Relaxed structures from a DFT study of the gas-phase oxidative addition Ru(CH2CHCHCH2)(CO)2 + SiH2Cl2 → RuH(CH2CHCHCH2)(SiHCl2)(CO)2

They can include metastable forms and fragments. Learned potentials proposed many of the starting structures.

A free molecule (6 C, 2 Cl, 8 H, 2 O, 1 Ru and 1 Si atoms, singlet), relaxed in ωB97X-D3(BJ):
20
pbc="F F F"
Ru -0.065 -0.307 0.634
C -0.113 -1.287 -1.368
H -0.179 -0.488 -2.11
H -0.79 -2.128 -1.541
C 1.107 -1.559 -0.704
H 1.377 -2.568 -0.387
C 1.893 -0.442 -0.254
H 2.761 -0.604 0.388
C 1.393 0.857 -0.55
H 1.877 1.713 -0.073
H 0.999 1.068 -1.549
C -1.725 -1.1 1.15
O -2.698 -1.615 1.434
C 0.171 0.774 2.193
O 0.336 1.424 3.112
Cl -0.809 3.352 0.279
Si -1.33 1.453 -0.386
H -1.219 1.549 -1.864
Cl -3.383 1.374 -0.078
H 0.399 -1.467 1.675

The reactants' complex (6 C, 2 Cl, 8 H, 2 O, 1 Ru and 1 Si atoms, singlet), relaxed in ωB97X-D3(BJ):
20
pbc="F F F"
Ru 0.377 0.186 -0.285
C 0.687 -1.038 -1.962
H -0.241 -1.516 -2.299
H 1.294 -0.667 -2.794
C 1.403 -1.634 -0.848
H 2.49 -1.755 -0.827
C 0.628 -1.912 0.3
H 1.14 -2.173 1.233
C -0.769 -1.592 0.292
H -1.289 -1.649 1.254
H -1.383 -1.886 -0.564
C -1.126 1.095 -0.966
O -2.041 1.522 -1.514
C 1.676 1.448 -0.868
O 2.456 2.197 -1.246
Cl 0.635 0.887 2.157
Si -1.171 1.892 2.073
H -2.238 0.931 1.769
H -1.026 3.021 1.146
Cl -1.502 2.643 3.947

An intermediate (6 C, 2 Cl, 8 H, 2 O, 1 Ru and 1 Si atoms, singlet), relaxed in ωB97X-D3(BJ):
20
pbc="F F F"
Ru -0.146 0.475 -0.367
C 0.291 -1.296 -1.641
H -0.67 -1.719 -1.941
H 1.026 -1.21 -2.446
C 0.77 -1.486 -0.321
H 1.836 -1.557 -0.09
C -0.169 -1.385 0.761
H 0.195 -1.433 1.79
C -1.517 -1.063 0.459
H -2.166 -0.799 1.297
H -2.019 -1.534 -0.389
C -1.526 1.071 -1.618
O -2.356 1.438 -2.302
C 1.286 1.512 -1.071
O 2.156 2.103 -1.516
Cl -0.492 0.928 3.307
Si 0.723 1.275 1.665
H 1.093 2.702 1.744
H -0.828 1.657 0.524
Cl 2.513 0.32 2.154

The reactants' complex (6 C, 2 Cl, 8 H, 2 O, 1 Ru and 1 Si atoms, singlet), relaxed in ωB97X-D3(BJ):
20
pbc="F F F"
Ru 0.407 0.195 -0.251
C 1.023 -1.148 -1.744
H 0.182 -1.719 -2.155
H 1.718 -0.807 -2.518
C 1.609 -1.589 -0.49
H 2.686 -1.628 -0.311
C 0.697 -1.82 0.564
H 1.086 -1.958 1.579
C -0.702 -1.604 0.335
H -1.349 -1.614 1.218
H -1.17 -2.015 -0.564
C -1.033 0.933 -1.216
O -1.884 1.244 -1.922
C 1.701 1.49 -0.771
O 2.481 2.257 -1.11
Cl -2.222 2.821 3.448
Si -1.581 1.952 1.711
H -1.401 3.009 0.709
H -2.517 0.876 1.364
Cl 0.27 1.125 2.123
